Relaxed point defects in Hf2ZrN4 (C2/m)

Each is one defect in a periodic cell, named by the atoms that it adds and removes. Nearby atoms may have rearranged, and its site needn't be the most stable one. Unless it was free, the lattice is the bulk crystal's, which may come from another functional.

One N vacancy (Hf20N39Zr10), relaxed in r2SCAN:
69
Lattice="-4.1018 8.044 -5.2423 0 -16.0879 0 -10.6522 0 0.5033" pbc="T T T"
N -5.982 -6.433 -4.301
N -5.968 -3.216 -4.305
N -5.972 0 -4.319
N -5.968 3.216 -4.305
N -5.982 6.433 -4.301
N -11.292 -4.843 -4.048
N -11.268 -1.605 -4.046
N -11.268 1.605 -4.046
N -11.292 4.843 -4.048
Hf -7.307 -8.044 -3.858
Hf -7.298 -4.828 -3.858
Hf -7.296 -1.617 -3.881
Hf -7.296 1.617 -3.881
Hf -7.298 4.828 -3.858
Hf -12.679 -9.709 -3.585
Hf -12.679 -6.378 -3.585
Hf -12.622 -3.206 -3.612
Hf -12.611 0 -3.581
Hf -12.622 3.206 -3.612
N -3.299 -8.044 -3.172
N -3.295 -4.847 -3.196
N -3.288 -1.614 -3.176
N -3.288 1.614 -3.176
N -3.295 4.847 -3.196
N -8.634 -9.634 -2.91
N -8.634 -6.454 -2.91
N -8.628 -3.22 -2.907
N -8.597 0 -2.873
N -8.628 3.22 -2.907
Zr -4.737 -9.636 -2.505
Zr -4.737 -6.452 -2.505
Zr -4.739 -3.224 -2.505
Zr -4.738 0 -2.519
Zr -4.739 3.224 -2.505
Zr -10.059 -11.251 -2.251
Zr -10.059 -4.837 -2.251
Zr -10.075 -1.63 -2.228
Zr -10.075 1.63 -2.228
Zr -9.992 -8.044 -2.124
N -6.188 -11.267 -1.829
N -6.187 -8.044 -1.822
N -6.188 -4.821 -1.829
N -6.168 -1.607 -1.837
N -6.168 1.607 -1.837
N -11.495 -12.87 -1.577
N -11.504 -9.633 -1.625
N -11.504 -6.454 -1.625
N -11.495 -3.218 -1.577
N -11.505 0 -1.573
Hf -2.183 -8.044 -1.169
Hf -2.175 -11.267 -1.138
Hf -2.175 -4.821 -1.138
Hf -2.187 -1.605 -1.139
Hf -2.187 1.605 -1.139
Hf -7.539 0 -1.018
Hf -7.488 -12.878 -0.886
Hf -7.463 -9.667 -0.882
Hf -7.463 -6.421 -0.882
Hf -7.488 -3.21 -0.886
N -3.504 -12.858 -0.706
N -3.506 -9.658 -0.706
N -3.506 -6.43 -0.706
N -3.504 -3.23 -0.706
N -3.512 0 -0.703
N -8.798 -14.507 -0.423
N -8.825 -11.254 -0.444
N -8.848 -8.044 -0.423
N -8.825 -4.834 -0.444
N -8.798 -1.581 -0.423
